Relaxed surfaces of Co5Pt4 (C2/m)

Miller indices refer to the conventional cell with roughly a = 4.6 Å, b = 7.9 Å, c = 6.5 Å, beta = 90.3°. A slab's termination, or an adsorbate's site, needn't be the most stable one. Unless it was free, the lattice is the bulk crystal's, which may come from another functional.

A (201) slab (20 Co and 16 Pt atoms, net moment 46.1 μB), relaxed in r2SCAN:
36
Lattice="7.9003 0 0 -3.8608 6.8926 0 0 0 20.8651" pbc="T T F"
Pt 2.549 1.574 7.122
Pt 3.912 3.899 7.122
Pt -1.227 3.802 7.151
Co -2.531 6.113 7.228
Pt 0.122 6.105 7.151
Co -0.093 1.507 7.337
Co 5.298 1.525 7.274
Co 1.335 3.848 7.342
Co 2.68 6.237 7.337
Pt 1.264 0.792 9.314
Co 0.084 3.129 9.299
Co 2.581 3.117 9.298
Co 1.35 5.291 9.299
Pt 3.966 5.403 9.314
Pt 4.027 0.726 9.387
Co 6.588 0.769 9.357
Pt 5.374 3.024 9.387
Co -1.129 5.292 9.377
Co 7.761 0.081 11.488
Pt 1.258 2.349 11.478
Co 0.045 4.604 11.508
Pt 2.605 4.647 11.478
Co 5.282 0.083 11.566
Co 6.549 2.244 11.566
Co 4.051 2.256 11.567
Pt -2.532 4.581 11.551
Pt -1.195 6.863 11.551
Co 5.297 1.526 13.523
Co -1.175 3.867 13.528
Co 0.092 6.028 13.528
Co 1.334 3.848 13.591
Co -2.598 6.153 13.637
Pt 2.72 1.474 13.743
Pt -0.041 1.571 13.714
Pt 4.083 3.799 13.743
Pt 2.649 6.161 13.714

A (201) slab with O added as an adsorbate (20 Co, 1 O and 16 Pt atoms, net moment 46.9 μB), relaxed in r2SCAN with the first 18 atoms held:
37
Lattice="7.9003 0 0 -3.8608 6.8926 0 0 0 20.8651" pbc="T T F"
Pt 2.549 1.574 5.872
Pt -1.227 3.802 5.901
Pt 3.912 3.899 5.872
Pt 0.122 6.105 5.901
Co 5.298 1.525 6.024
Co -2.531 6.113 5.978
Co -0.093 1.507 6.087
Co 1.335 3.848 6.092
Co 2.68 6.237 6.087
Co 0.084 3.129 8.049
Co 2.581 3.117 8.048
Co 1.35 5.291 8.049
Pt 4.027 0.726 8.137
Pt 1.264 0.792 8.064
Co 6.588 0.769 8.107
Pt 5.374 3.024 8.137
Co -1.129 5.292 8.127
Pt 3.966 5.403 8.064
Co 7.751 0.087 10.222
Pt 1.25 2.36 10.216
Co 0.029 4.613 10.181
Pt 2.591 4.649 10.216
Co 5.278 0.094 10.318
Co 6.537 2.242 10.318
Co 4.039 2.263 10.309
Pt -2.528 4.574 10.31
Pt -1.186 6.864 10.31
Co 5.282 1.535 12.256
Co -2.63 6.172 12.311
Pt -0.036 1.542 12.426
Co -1.301 3.831 12.411
Co 1.4 3.81 12.418
Co 0.061 6.156 12.412
Pt 2.676 6.171 12.426
Pt 2.708 1.516 12.492
Pt 4.041 3.79 12.492
O 0.055 4.598 13.427

A (201) slab with O added as an adsorbate (20 Co, 1 O and 16 Pt atoms, net moment 46.3 μB), relaxed in r2SCAN with the first 18 atoms held:
37
Lattice="7.9003 0 0 -3.8608 6.8926 0 0 0 20.8651" pbc="T T F"
Pt 2.549 1.574 5.872
Pt -1.227 3.802 5.901
Pt 3.912 3.899 5.872
Pt 0.122 6.105 5.901
Co 5.298 1.525 6.024
Co -2.531 6.113 5.978
Co -0.093 1.507 6.087
Co 1.335 3.848 6.092
Co 2.68 6.237 6.087
Co 0.084 3.129 8.049
Co 2.581 3.117 8.048
Co 1.35 5.291 8.049
Pt 4.027 0.726 8.137
Pt 1.264 0.792 8.064
Co 6.588 0.769 8.107
Pt 5.374 3.024 8.137
Co -1.129 5.292 8.127
Pt 3.966 5.403 8.064
Co 7.791 0.064 10.236
Pt 1.236 2.353 10.205
Pt 2.591 4.664 10.205
Co 5.289 0.109 10.296
Co 6.528 2.223 10.296
Co 4.043 2.261 10.311
Pt -2.527 4.577 10.308
Co 0.026 4.617 10.298
Pt -1.19 6.862 10.308
Co 5.257 1.549 12.254
Co 1.332 3.85 12.304
Pt -0.068 1.567 12.434
Co -1.242 3.791 12.405
Co 0.126 6.126 12.404
Pt 2.641 6.187 12.433
Pt 2.667 1.551 12.46
Pt 3.991 3.809 12.46
Co -2.641 6.178 12.452
O -1.234 5.355 13.404
